Relaxed structures from a DFT study of the CsCl-type IrAl(110) / 7.9 F atoms per nm² / CsCl-type IrAl(110) junction

They can include metastable forms and reference structures, such as a clean host or a free molecule. Learned potentials proposed many of the starting structures, and made any amorphous part.

The stack (Al51F5Ir51), relaxed in r2SCAN under constraints:
107
Lattice="7.3328 0 0 2.4443 8.6418 0 0 0 35" pbc="T T F"
Ir 3.666 0 6.5
Al 6.111 0.864 6.5
Ir 1.222 1.728 6.5
Al 3.666 2.593 6.5
Ir 6.111 3.457 6.5
Al 1.222 4.321 6.5
Ir 3.666 5.185 6.5
Al 6.111 6.049 6.5
Ir 8.555 6.913 6.5
Al 3.666 7.778 6.5
Ir 0 0 8.617
Al 2.444 0.864 8.617
Ir 4.889 1.728 8.617
Al 7.333 2.593 8.617
Ir 2.444 3.457 8.617
Al 4.889 4.321 8.617
Ir 7.333 5.185 8.617
Al 2.444 6.049 8.617
Ir 4.889 6.913 8.617
Al 7.333 7.778 8.617
Ir 3.667 0.005 10.726
Al 6.111 0.867 10.719
Ir 1.225 1.733 10.737
Al 3.664 2.595 10.727
Ir 6.109 3.451 10.726
Al 1.226 4.319 10.721
Ir 3.663 5.179 10.729
Al 6.115 6.046 10.718
Ir 8.557 6.918 10.72
Al 3.66 7.781 10.715
Ir 4.894 1.735 12.814
Ir 2.454 3.476 12.84
Ir 7.348 5.195 12.796
Ir 4.87 6.902 12.794
Ir 9.762 8.629 12.812
Al 2.437 0.868 12.865
Al 7.353 2.594 12.872
Al 4.904 4.317 12.876
Al 2.439 6.045 12.887
Al 7.318 7.788 12.866
Ir 3.692 0.012 14.919
Ir 1.24 1.732 14.877
Ir 6.107 3.465 14.917
Al 6.114 6.06 14.906
Ir 8.576 6.962 14.928
Al 6.095 0.919 15.011
Al 3.688 2.549 15.019
Ir 3.652 5.138 14.986
Al 3.655 7.811 14.991
Al 1.247 4.249 15.172
Ir 7.338 5.38 16.999
Al 2.398 6.075 17.029
Ir 4.894 6.934 16.95
Al 5.049 4.297 17.056
Al 7.179 8.008 17.178
F 1.094 1.086 17.328
F 6.003 0.636 17.59
F 4.481 2.797 17.921
F 2.157 3.132 18.318
Al 0.141 0.492 18.639
Al 8.069 4.026 19.006
Al 3.381 2.042 19.149
F 7.188 2.314 19.097
Ir 5.699 5.516 19.141
Ir 3.42 6.858 19.122
Ir 8.235 6.595 19.282
Ir 5.752 8.176 19.305
Al 4.678 4.044 21.087
Al 2.147 0.618 21.246
Al 7.077 2.274 21.166
Ir 9.565 8.354 21.236
Ir 4.625 1.473 21.312
Ir 7.138 4.884 21.319
Al 2.284 5.692 21.255
Al 7.136 7.55 21.315
Ir 2.234 3.157 21.355
Ir 4.725 6.653 21.432
Al 5.878 0.548 23.371
Ir 0.97 1.4 23.421
Al 3.443 2.28 23.394
Ir 5.885 3.145 23.392
Al 8.337 3.997 23.41
Ir 3.459 4.878 23.434
Al 5.9 5.72 23.432
Ir 8.337 6.588 23.433
Al 3.412 7.478 23.411
Ir 5.877 8.329 23.467
Al 2.212 0.543 25.522
Ir 4.656 1.407 25.522
Al 7.1 2.271 25.522
Ir 2.212 3.136 25.522
Al 4.656 4 25.522
Ir 7.1 4.864 25.522
Al 2.212 5.728 25.522
Ir 4.656 6.592 25.522
Al 7.1 7.456 25.522
Ir 9.545 8.321 25.522
Al 5.878 0.543 27.638
Ir 0.99 1.407 27.638
Al 3.434 2.271 27.638
Ir 5.878 3.136 27.638
Al 8.322 4 27.638
Ir 3.434 4.864 27.638
Al 5.878 5.728 27.638
Ir 8.322 6.592 27.638
Al 3.434 7.456 27.638
Ir 5.878 8.321 27.638

The stack (Al51F5Ir51), relaxed in r2SCAN under constraints:
107
Lattice="7.3328 0 0 2.4443 8.6418 0 0 0 35" pbc="T T F"
Ir 3.666 0 6.5
Al 6.111 0.864 6.5
Ir 1.222 1.728 6.5
Al 3.666 2.593 6.5
Ir 6.111 3.457 6.5
Al 1.222 4.321 6.5
Ir 3.666 5.185 6.5
Al 6.111 6.049 6.5
Ir 8.555 6.913 6.5
Al 3.666 7.778 6.5
Ir 0 0 8.617
Al 2.444 0.864 8.617
Ir 4.889 1.728 8.617
Al 7.333 2.593 8.617
Ir 2.444 3.457 8.617
Al 4.889 4.321 8.617
Ir 7.333 5.185 8.617
Al 2.444 6.049 8.617
Ir 4.889 6.913 8.617
Al 7.333 7.778 8.617
Ir 3.675 0.002 10.715
Al 6.114 0.868 10.725
Ir 1.226 1.729 10.707
Al 3.667 2.595 10.727
Ir 6.101 3.462 10.714
Al 8.543 4.326 10.736
Ir 3.669 5.186 10.736
Al 6.111 6.05 10.736
Ir 8.553 6.913 10.735
Al 3.678 7.776 10.736
Ir 0.022 0.022 12.8
Al 2.484 0.85 12.847
Ir 4.896 1.74 12.816
Al 7.304 2.61 12.821
Ir 2.427 3.438 12.806
Ir 7.306 5.176 12.838
Al 2.462 6.038 12.839
Ir 4.912 6.929 12.839
Al 4.878 4.332 12.896
Al 7.324 7.796 12.864
Ir 8.594 6.891 14.834
Ir 1.209 1.753 14.863
Ir 3.635 5.217 14.915
Ir 3.679 0.055 14.951
Ir 6.094 3.424 14.969
Al 3.738 7.805 15.041
Al 6.149 0.782 15.103
Al 3.619 2.659 15.086
Al 8.511 4.328 15.051
Al 6.142 6.122 15.331
Al 2.176 6.42 16.986
Ir 2.268 0.943 17.119
Ir 4.848 1.631 17.092
Ir 7.492 2.375 17.138
Al 5.242 4.175 17.246
F 5.933 5.84 17.188
F 3.51 4.224 17.953
F 8.861 7.763 17.993
F 8.623 5.332 18.061
F 3.579 6.6 18.102
Al 6.244 0.525 19.101
Al 3.566 2.821 19.158
Ir 3.764 0.313 19.292
Ir 6.055 3.033 19.322
Al 8.199 4.181 19.309
Al 4.071 7.798 19.289
Ir 1.243 1.666 19.373
Al 4.885 4.356 21.153
Al 7.386 7.665 21.161
Al 2.468 6.009 21.323
Al 2.515 0.836 21.444
Ir 2.451 3.451 21.36
Ir 7.346 5.131 21.417
Ir 4.926 6.891 21.412
Ir 2.48 8.56 21.357
Ir 4.911 1.685 21.483
Al 7.325 2.532 21.467
Al 6.132 0.806 23.487
Ir 1.246 1.684 23.532
Al 3.688 2.558 23.489
Ir 6.114 3.415 23.533
Al 1.227 4.287 23.487
Ir 3.688 5.136 23.475
Al 6.131 6.005 23.495
Ir 8.576 6.875 23.479
Al 3.702 7.726 23.481
Ir 6.147 8.593 23.533
Al 2.465 0.82 25.607
Ir 4.909 1.684 25.607
Al 7.353 2.548 25.607
Ir 2.465 3.412 25.607
Al 4.909 4.276 25.607
Ir 7.353 5.141 25.607
Al 2.465 6.005 25.607
Ir 4.909 6.869 25.607
Al 7.353 7.733 25.607
Ir 2.465 8.597 25.607
Al 6.131 0.82 27.724
Ir 1.243 1.684 27.724
Al 3.687 2.548 27.724
Ir 6.131 3.412 27.724
Al 1.243 4.276 27.724
Ir 3.687 5.141 27.724
Al 6.131 6.005 27.724
Ir 8.576 6.869 27.724
Al 3.687 7.733 27.724
Ir 6.131 8.597 27.724

The stack (Al52F5Ir52), relaxed in r2SCAN under constraints:
109
Lattice="7.3328 0 0 2.4443 8.6418 0 0 0 35" pbc="T T F"
Ir 3.666 0 6.5
Al 6.111 0.864 6.5
Ir 1.222 1.728 6.5
Al 3.666 2.593 6.5
Ir 6.111 3.457 6.5
Al 1.222 4.321 6.5
Ir 3.666 5.185 6.5
Al 6.111 6.049 6.5
Ir 8.555 6.913 6.5
Al 3.666 7.778 6.5
Ir 0 0 8.617
Al 2.444 0.864 8.617
Ir 4.889 1.728 8.617
Al 7.333 2.593 8.617
Ir 2.444 3.457 8.617
Al 4.889 4.321 8.617
Ir 7.333 5.185 8.617
Al 2.444 6.049 8.617
Ir 4.889 6.913 8.617
Al 7.333 7.778 8.617
Ir 3.669 0.004 10.733
Al 6.12 0.862 10.737
Ir 1.22 1.715 10.725
Al 3.679 2.591 10.714
Ir 6.116 3.459 10.708
Al 8.551 4.324 10.711
Ir 3.669 5.196 10.716
Al 6.101 6.058 10.728
Ir 8.554 6.92 10.733
Al 3.667 7.78 10.738
Ir 4.914 1.758 12.814
Ir 2.454 3.461 12.766
Ir 7.322 5.18 12.798
Ir 4.885 6.924 12.839
Al 2.453 0.866 12.876
Al 7.349 2.584 12.855
Al 4.892 4.328 12.854
Al 2.44 6.059 12.856
Al 7.324 7.794 12.872
Ir 2.445 8.631 12.865
Ir 3.71 0.006 14.914
Ir 1.205 1.764 14.91
Ir 6.127 3.471 14.906
Al 1.231 4.315 14.934
Ir 3.667 5.202 14.889
Ir 8.526 6.884 14.929
Al 3.644 2.562 14.984
Al 6.173 0.819 15.078
Al 6.05 6.098 15.053
Al 3.732 7.85 15.207
Ir 4.903 1.744 17.04
Ir 2.495 3.58 17.005
Al 4.92 4.323 16.989
Ir 7.353 5.112 17.025
F 3.452 7.652 16.969
Al 2.403 6.189 17.108
Al 7.24 7.799 17.112
Al 7.448 2.367 17.196
F 4.539 5.902 17.988
F 0.298 0.887 18.204
F 5.825 7.725 18.185
Al 6.114 0.514 19.097
Al 3.342 2.269 19.068
Ir 5.836 3.326 19.199
Ir 8.349 3.79 19.176
Al 5.999 6.178 19.153
F 2.376 0.809 19.339
Ir 8.446 6.556 19.264
Ir 3.424 4.795 19.434
Al 2.263 0.526 21.108
Al 7.263 2.32 21.165
Al 7.153 7.573 21.238
Ir 4.762 1.496 21.291
Ir 2.319 3.222 21.409
Al 4.768 4.053 21.382
Ir 7.175 4.926 21.37
Al 2.298 5.844 21.371
Ir 4.76 6.605 21.372
Ir 9.599 8.399 21.351
Al 5.969 0.605 23.397
Ir 1.078 1.461 23.427
Al 3.535 2.306 23.428
Al 8.4 4.054 23.439
Al 5.947 5.794 23.44
Al 3.51 7.524 23.419
Ir 5.966 8.39 23.417
Ir 5.981 3.195 23.469
Ir 3.513 4.91 23.509
Ir 8.381 6.638 23.475
Al 2.295 0.599 25.549
Ir 4.739 1.463 25.549
Al 7.183 2.327 25.549
Ir 2.295 3.191 25.549
Al 4.739 4.056 25.549
Ir 7.183 4.92 25.549
Al 2.295 5.784 25.549
Ir 4.739 6.648 25.549
Al 7.183 7.512 25.549
Ir 9.628 8.376 25.549
Al 5.961 0.599 27.665
Ir 1.073 1.463 27.665
Al 3.517 2.327 27.665
Ir 5.961 3.191 27.665
Al 8.406 4.056 27.665
Ir 3.517 4.92 27.665
Al 5.961 5.784 27.665
Ir 8.406 6.648 27.665
Al 3.517 7.512 27.665
Ir 5.961 8.376 27.665

The stack (Al52F5Ir52), relaxed in r2SCAN under constraints:
109
Lattice="7.3328 0 0 2.4443 8.6418 0 0 0 35" pbc="T T F"
Ir 3.666 0 6.5
Al 6.111 0.864 6.5
Ir 1.222 1.728 6.5
Al 3.666 2.593 6.5
Ir 6.111 3.457 6.5
Al 1.222 4.321 6.5
Ir 3.666 5.185 6.5
Al 6.111 6.049 6.5
Ir 8.555 6.913 6.5
Al 3.666 7.778 6.5
Ir 0 0 8.617
Al 2.444 0.864 8.617
Ir 4.889 1.728 8.617
Al 7.333 2.593 8.617
Ir 2.444 3.457 8.617
Al 4.889 4.321 8.617
Ir 7.333 5.185 8.617
Al 2.444 6.049 8.617
Ir 4.889 6.913 8.617
Al 7.333 7.778 8.617
Al 6.12 0.856 10.735
Ir 1.217 1.713 10.726
Al 3.675 2.588 10.711
Ir 6.114 3.457 10.709
Al 8.545 4.324 10.708
Ir 3.667 5.193 10.718
Al 6.097 6.056 10.731
Ir 8.549 6.913 10.736
Al 3.666 7.774 10.736
Ir 6.111 8.64 10.733
Ir 4.908 1.746 12.802
Ir 2.445 3.462 12.755
Ir 7.311 5.172 12.81
Ir 4.881 6.916 12.843
Al 2.452 0.854 12.871
Al 7.339 2.582 12.866
Al 4.892 4.319 12.863
Al 2.435 6.058 12.868
Al 7.329 7.778 12.88
Ir 2.446 8.623 12.857
Ir 1.221 1.747 14.896
Al 3.623 2.587 14.921
Ir 6.122 3.442 14.932
Al 8.531 4.33 14.93
Ir 3.667 5.192 14.889
Ir 6.168 8.637 14.91
Al 6.197 0.799 15.047
Al 6.042 6.076 15.046
Ir 8.541 6.881 14.956
Al 3.735 7.838 15.256
Ir 4.929 1.798 16.881
Ir 2.428 3.604 16.937
Ir 7.272 5.095 17.042
F 3.532 7.524 17.017
Al 4.827 4.413 17.078
Al 7.441 2.374 17.174
Al 2.436 6.133 17.231
Al 7.104 7.671 17.153
F 3.321 1.167 17.98
F 7.559 0.81 18.061
F 5.599 7.502 18.163
Al 6.145 0.508 19.129
Ir 5.778 3.208 19.201
Ir 8.291 3.807 19.174
Al 5.782 6.016 19.156
Al 3.015 2.249 19.32
Ir 3.465 4.853 19.281
Ir 8.308 6.57 19.267
F 1.971 0.739 19.647
Al 7.134 2.307 21.194
Al 7.007 7.552 21.225
Al 2.14 0.487 21.349
Ir 4.608 1.479 21.329
Al 2.212 5.816 21.31
Al 4.646 4.029 21.355
Ir 7.064 4.91 21.389
Ir 4.649 6.582 21.426
Ir 9.43 8.368 21.414
Ir 2.177 3.262 21.485
Al 5.827 0.58 23.445
Ir 0.941 1.437 23.475
Al 3.41 2.29 23.467
Ir 5.852 3.171 23.498
Al 8.26 4.047 23.495
Ir 3.389 4.885 23.544
Al 5.824 5.759 23.474
Ir 8.256 6.608 23.508
Al 3.375 7.481 23.461
Ir 5.842 8.356 23.477
Al 2.165 0.572 25.589
Ir 4.61 1.437 25.589
Al 7.054 2.301 25.589
Ir 2.165 3.165 25.589
Al 4.61 4.029 25.589
Ir 7.054 4.893 25.589
Al 2.165 5.758 25.589
Ir 4.61 6.622 25.589
Al 7.054 7.486 25.589
Ir 9.498 8.35 25.589
Al 5.832 0.572 27.706
Ir 0.943 1.437 27.706
Al 3.387 2.301 27.706
Ir 5.832 3.165 27.706
Al 8.276 4.029 27.706
Ir 3.387 4.893 27.706
Al 5.832 5.758 27.706
Ir 8.276 6.622 27.706
Al 3.387 7.486 27.706
Ir 5.832 8.35 27.706

The stack (Al53F5Ir53), relaxed in r2SCAN under constraints:
111
Lattice="7.3328 0 0 2.4443 8.6418 0 0 0 35" pbc="T T F"
Ir 3.666 0 6.5
Al 6.111 0.864 6.5
Ir 1.222 1.728 6.5
Al 3.666 2.593 6.5
Ir 6.111 3.457 6.5
Al 1.222 4.321 6.5
Ir 3.666 5.185 6.5
Al 6.111 6.049 6.5
Ir 8.555 6.913 6.5
Al 3.666 7.778 6.5
Ir 0 0 8.617
Al 2.444 0.864 8.617
Ir 4.889 1.728 8.617
Al 7.333 2.593 8.617
Ir 2.444 3.457 8.617
Al 4.889 4.321 8.617
Ir 7.333 5.185 8.617
Al 2.444 6.049 8.617
Ir 4.889 6.913 8.617
Al 7.333 7.778 8.617
Ir 3.668 0.003 10.73
Al 6.117 0.859 10.729
Ir 1.225 1.726 10.726
Al 3.677 2.587 10.723
Ir 6.107 3.45 10.722
Al 8.553 4.322 10.709
Ir 3.67 5.191 10.723
Al 6.091 6.06 10.737
Ir 8.55 6.913 10.728
Al 3.664 7.78 10.733
Al 2.455 0.856 12.841
Ir 4.901 1.715 12.85
Al 7.329 2.588 12.832
Ir 2.46 3.477 12.795
Ir 7.307 5.155 12.806
Al 2.462 6.05 12.83
Al 7.336 7.769 12.837
Al 4.894 4.312 12.851
Ir 4.885 6.931 12.87
Ir 2.451 8.638 12.857
Ir 3.715 0.007 14.926
Ir 1.292 1.8 14.856
Ir 6.116 3.407 14.94
Ir 3.678 5.167 14.907
Ir 8.51 6.814 14.861
Al 3.699 2.599 14.983
Al 1.22 4.307 14.952
Al 6.081 6.028 14.979
Al 6.254 0.787 15.16
Ir 3.517 7.864 15.335
Al 2.406 0.793 16.946
Al 7.342 7.811 17.015
Ir 2.481 3.596 17.06
Al 4.91 4.295 17.134
Ir 7.331 5.066 17.062
Al 2.52 6.148 17.119
Ir 4.817 1.73 17.175
Al 7.321 2.571 17.241
Ir 5.042 6.847 17.227
F 0.886 1.147 17.841
F 8.903 7.485 17.841
Al 5.715 0.864 19.329
Al 3.437 2.643 19.302
Ir 1.239 4.316 19.293
Ir 3.741 5.241 19.323
Al 6.375 5.95 19.336
Ir 6.037 3.361 19.363
Al 4.108 7.728 19.354
F 2.47 8.618 19.536
F 2.426 0.789 19.602
F 7.401 7.795 19.626
Al 7.421 2.553 21.395
Al 2.371 6.017 21.39
Al 2.502 0.843 21.542
Al 4.886 4.294 21.531
Al 7.298 7.741 21.547
Ir 4.934 1.709 21.569
Ir 2.485 3.455 21.575
Ir 7.301 5.108 21.574
Ir 4.86 6.871 21.572
Ir 2.456 8.609 21.782
Al 6.119 0.855 23.717
Ir 1.261 1.727 23.704
Al 3.692 2.571 23.687
Ir 6.127 3.432 23.714
Al 1.229 4.286 23.687
Ir 3.663 5.145 23.711
Al 6.101 6.004 23.689
Ir 8.531 6.846 23.7
Al 3.673 7.722 23.72
Ir 6.119 8.609 23.689
Al 2.452 0.831 25.805
Ir 4.896 1.696 25.805
Al 7.341 2.56 25.805
Ir 2.452 3.424 25.805
Al 4.896 4.288 25.805
Ir 7.341 5.152 25.805
Al 2.452 6.016 25.805
Ir 4.896 6.881 25.805
Al 7.341 7.745 25.805
Ir 2.452 8.609 25.805
Al 6.118 0.831 27.922
Ir 1.23 1.696 27.922
Al 3.674 2.56 27.922
Ir 6.118 3.424 27.922
Al 1.23 4.288 27.922
Ir 3.674 5.152 27.922
Al 6.118 6.016 27.922
Ir 8.563 6.881 27.922
Al 3.674 7.745 27.922
Ir 6.118 8.609 27.922

The stack (Al50F5Ir50), relaxed in r2SCAN under constraints:
105
Lattice="7.3328 0 0 2.4443 8.6418 0 0 0 35" pbc="T T F"
Ir 3.666 0 6.5
Al 6.111 0.864 6.5
Ir 1.222 1.728 6.5
Al 3.666 2.593 6.5
Ir 6.111 3.457 6.5
Al 1.222 4.321 6.5
Ir 3.666 5.185 6.5
Al 6.111 6.049 6.5
Ir 8.555 6.913 6.5
Al 3.666 7.778 6.5
Ir 0 0 8.617
Al 2.444 0.864 8.617
Ir 4.889 1.728 8.617
Al 7.333 2.593 8.617
Ir 2.444 3.457 8.617
Al 4.889 4.321 8.617
Ir 7.333 5.185 8.617
Al 2.444 6.049 8.617
Ir 4.889 6.913 8.617
Al 7.333 7.778 8.617
Al 6.117 0.863 10.723
Ir 1.225 1.728 10.706
Al 3.669 2.591 10.72
Ir 6.104 3.46 10.709
Al 8.544 4.33 10.727
Ir 3.667 5.186 10.73
Al 6.108 6.053 10.733
Ir 8.556 6.915 10.74
Al 3.678 7.773 10.74
Ir 6.12 8.638 10.715
Ir 0.02 0.027 12.812
Al 2.489 0.841 12.833
Ir 4.899 1.729 12.801
Al 7.304 2.611 12.816
Ir 2.435 3.451 12.791
Ir 7.308 5.178 12.824
Ir 4.903 6.915 12.839
Al 4.887 4.326 12.876
Al 2.455 6.053 12.858
Al 7.339 7.774 12.887
Ir 1.228 1.751 14.833
Ir 3.669 0.044 14.935
Ir 6.115 3.448 14.933
Ir 3.67 5.209 14.942
Ir 8.624 6.874 14.885
Al 3.609 2.689 15.008
Al 8.515 4.324 14.99
Al 6.142 0.773 15.109
Al 3.742 7.781 15.078
Al 6.18 6.113 15.355
Ir 4.711 1.692 16.968
Al 2.502 5.97 17.032
Ir 2.228 0.958 17.075
Ir 7.361 2.22 17.093
F 6.121 5.778 17.18
Al 5.141 4.252 17.289
F 8.719 4.971 18.036
F 2.158 7.4 18.009
F 3.828 5.302 18.088
Al 6.151 0.06 18.964
F 7.221 7.529 19.048
Al 3.489 1.847 19.216
Ir 5.831 2.682 19.223
Al 8.073 3.791 19.2
Ir 1.05 1.308 19.284
Al 7.102 7.221 20.892
Al 4.63 3.864 21.093
Al 2.262 0.252 21.214
Al 2.207 5.591 21.231
Ir 2.216 2.977 21.277
Ir 7.101 4.69 21.304
Ir 9.549 8.146 21.316
Ir 4.63 1.197 21.363
Al 7.065 2.09 21.365
Ir 4.67 6.386 21.403
Al 5.897 0.335 23.379
Ir 1.014 1.23 23.437
Al 3.436 2.084 23.377
Ir 5.872 2.952 23.445
Al 8.311 3.823 23.368
Ir 3.419 4.642 23.402
Al 5.872 5.547 23.39
Ir 8.318 6.407 23.394
Al 3.448 7.26 23.39
Ir 5.904 8.144 23.423
Al 2.216 0.351 25.501
Ir 4.66 1.216 25.501
Al 7.104 2.08 25.501
Ir 2.216 2.944 25.501
Al 4.66 3.808 25.501
Ir 7.104 4.672 25.501
Al 2.216 5.536 25.501
Ir 4.66 6.401 25.501
Al 7.104 7.265 25.501
Ir 9.548 8.129 25.501
Al 5.882 0.351 27.618
Ir 0.994 1.216 27.618
Al 3.438 2.08 27.618
Ir 5.882 2.944 27.618
Al 8.326 3.808 27.618
Ir 3.438 4.672 27.618
Al 5.882 5.536 27.618
Ir 8.326 6.401 27.618
Al 3.438 7.265 27.618
Ir 5.882 8.129 27.618

One of the parted halves (Al26F4Ir24), relaxed in r2SCAN with the first 20 atoms held:
54
Lattice="7.3328 0 0 2.4443 8.6418 0 0 0 35" pbc="T T F"
Ir 3.666 0 6.5
Al 6.111 0.864 6.5
Ir 1.222 1.728 6.5
Al 3.666 2.593 6.5
Ir 6.111 3.457 6.5
Al 1.222 4.321 6.5
Ir 3.666 5.185 6.5
Al 6.111 6.049 6.5
Ir 8.555 6.913 6.5
Al 3.666 7.778 6.5
Ir 0 0 8.617
Al 2.444 0.864 8.617
Ir 4.889 1.728 8.617
Al 7.333 2.593 8.617
Ir 2.444 3.457 8.617
Al 4.889 4.321 8.617
Ir 7.333 5.185 8.617
Al 2.444 6.049 8.617
Ir 4.889 6.913 8.617
Al 7.333 7.778 8.617
Ir 3.663 0.015 10.7
Al 6.11 0.868 10.723
Ir 1.227 1.729 10.708
Al 3.665 2.607 10.748
Ir 6.105 3.461 10.721
Al 1.241 4.315 10.734
Ir 3.668 5.185 10.743
Al 6.107 6.051 10.736
Ir 8.56 6.902 10.712
Al 3.665 7.766 10.732
Al 2.424 0.857 12.832
Ir 4.89 1.758 12.824
Al 7.343 2.598 12.814
Ir 7.361 5.186 12.773
Ir 4.856 6.875 12.839
Al 7.302 7.805 12.77
Ir 9.765 8.629 12.769
Ir 2.486 3.494 12.879
Al 4.878 4.35 12.968
Al 2.507 6.005 13.04
Ir 1.178 1.738 14.808
Ir 8.495 7.004 14.832
Ir 6.092 8.602 14.789
Ir 6.257 3.499 14.852
Al 3.571 2.434 15.033
Al 6.228 6.031 14.968
Al 6.116 0.844 15.065
Al 3.64 7.811 15.114
Al 1.241 4.389 15.151
F 4.372 3.36 16.241
F 2.013 4.616 16.837
F 3.737 6.925 16.77
Al 2.023 6.401 17.007
F 8.953 6.761 18.555

One of the parted halves (Al26FIr28), relaxed in r2SCAN with the first 20 atoms held:
55
Lattice="7.3328 0 0 2.4443 8.6418 0 0 0 35" pbc="T T F"
Al 2.043 0.545 25.616
Ir 4.487 1.409 25.616
Al 6.931 2.273 25.616
Ir 2.043 3.137 25.616
Al 4.487 4.002 25.616
Ir 6.931 4.866 25.616
Al 2.043 5.73 25.616
Ir 4.487 6.594 25.616
Al 6.931 7.458 25.616
Ir 9.375 8.322 25.616
Al 5.709 0.545 27.732
Ir 0.82 1.409 27.732
Al 3.265 2.273 27.732
Ir 5.709 3.137 27.732
Al 8.153 4.002 27.732
Ir 3.265 4.866 27.732
Al 5.709 5.73 27.732
Ir 8.153 6.594 27.732
Al 3.265 7.458 27.732
Ir 5.709 8.322 27.732
F 7.404 3.29 15.97
Al 6.813 2.302 17.161
Ir 2.004 0.514 17.254
Ir 4.462 1.092 17.383
Ir 9.279 8.459 17.405
Al 3.205 2.374 19.038
Al 5.758 5.713 19.142
Al 3.361 7.369 19.106
Al 8.156 4.062 19.19
Ir 0.79 1.451 19.322
Ir 5.725 3.169 19.285
Ir 8.185 6.575 19.347
Ir 5.724 8.288 19.334
Al 5.687 0.54 19.412
Ir 3.279 4.866 19.373
Al 2.056 0.54 21.354
Ir 4.463 1.407 21.448
Al 6.897 2.301 21.374
Ir 2.019 3.11 21.402
Al 4.469 4.005 21.359
Ir 6.924 4.861 21.409
Al 2.057 5.737 21.357
Ir 4.512 6.615 21.419
Al 6.966 7.434 21.378
Ir 9.413 8.354 21.452
Al 5.709 0.546 23.515
Ir 0.822 1.414 23.52
Al 3.251 2.28 23.518
Ir 5.703 3.144 23.506
Al 8.153 4 23.499
Ir 3.262 4.864 23.491
Al 5.71 5.732 23.506
Ir 8.16 6.589 23.501
Al 3.28 7.454 23.517
Ir 5.712 8.322 23.52

One of the parted halves (Al26F3Ir24), relaxed in r2SCAN with the first 20 atoms held:
53
Lattice="7.3328 0 0 2.4443 8.6418 0 0 0 35" pbc="T T F"
Ir 3.666 0 6.5
Al 6.111 0.864 6.5
Ir 1.222 1.728 6.5
Al 3.666 2.593 6.5
Ir 6.111 3.457 6.5
Al 1.222 4.321 6.5
Ir 3.666 5.185 6.5
Al 6.111 6.049 6.5
Ir 8.555 6.913 6.5
Al 3.666 7.778 6.5
Ir 0 0 8.617
Al 2.444 0.864 8.617
Ir 4.889 1.728 8.617
Al 7.333 2.593 8.617
Ir 2.444 3.457 8.617
Al 4.889 4.321 8.617
Ir 7.333 5.185 8.617
Al 2.444 6.049 8.617
Ir 4.889 6.913 8.617
Al 7.333 7.778 8.617
Ir 3.664 0.01 10.705
Al 6.12 0.861 10.724
Ir 1.222 1.719 10.705
Al 3.673 2.602 10.732
Ir 6.106 3.459 10.717
Al 1.23 4.317 10.717
Ir 3.671 5.196 10.735
Al 6.1 6.056 10.731
Ir 8.563 6.91 10.716
Al 3.66 7.777 10.755
Ir 4.893 1.739 12.776
Al 7.345 2.583 12.827
Ir 2.473 3.501 12.795
Ir 7.339 5.187 12.757
Al 7.322 7.798 12.803
Ir 9.768 8.635 12.815
Al 2.435 0.878 12.852
Ir 4.868 6.885 12.851
Al 4.848 4.353 12.999
Al 2.508 6.015 13.01
Ir 1.246 1.812 14.831
Ir 6.162 3.369 14.838
Ir 6.128 8.623 14.798
Ir 8.486 6.93 14.853
Al 3.73 2.536 14.994
Al 8.551 4.399 15.012
Al 6.155 5.95 14.966
Al 3.664 7.879 15.102
Al 6.135 0.859 15.456
F 3.592 7.469 16.922
Al 9.139 7.308 17.159
F 6.319 0.424 17.281
F 8.847 6.558 18.588

One of the parted halves (Al26F2Ir28), relaxed in r2SCAN with the first 20 atoms held:
56
Lattice="7.3328 0 0 2.4443 8.6418 0 0 0 35" pbc="T T F"
Al 2.043 0.545 25.616
Ir 4.487 1.409 25.616
Al 6.931 2.273 25.616
Ir 2.043 3.137 25.616
Al 4.487 4.002 25.616
Ir 6.931 4.866 25.616
Al 2.043 5.73 25.616
Ir 4.487 6.594 25.616
Al 6.931 7.458 25.616
Ir 9.375 8.322 25.616
Al 5.709 0.545 27.732
Ir 0.82 1.409 27.732
Al 3.265 2.273 27.732
Ir 5.709 3.137 27.732
Al 8.153 4.002 27.732
Ir 3.265 4.866 27.732
Al 5.709 5.73 27.732
Ir 8.153 6.594 27.732
Al 3.265 7.458 27.732
Ir 5.709 8.322 27.732
F 6.026 2.607 15.66
F 8.067 3.775 17.05
Al 6.91 2.404 17.074
Ir 1.999 0.623 17.272
Ir 4.475 1.114 17.42
Ir 9.335 8.516 17.428
Al 8.166 4.101 18.892
Al 3.214 2.36 19.093
Al 3.348 7.37 19.131
Al 5.756 5.697 19.158
Ir 5.727 3.147 19.299
Ir 5.741 8.278 19.314
Al 5.697 0.532 19.427
Ir 0.786 1.428 19.363
Ir 3.283 4.857 19.377
Ir 8.176 6.58 19.35
Al 2.048 5.729 21.349
Al 2.062 0.538 21.353
Al 6.9 2.31 21.381
Ir 2.017 3.115 21.397
Al 4.473 4.003 21.365
Ir 6.929 4.855 21.399
Ir 4.508 6.618 21.415
Al 6.958 7.428 21.38
Ir 4.461 1.402 21.457
Ir 9.408 8.353 21.471
Al 5.707 0.545 23.52
Ir 0.822 1.414 23.524
Al 3.242 2.285 23.508
Ir 5.702 3.141 23.51
Al 8.153 4.001 23.492
Ir 3.264 4.867 23.493
Al 5.717 5.725 23.493
Ir 8.16 6.587 23.503
Al 3.281 7.451 23.519
Ir 5.71 8.32 23.522
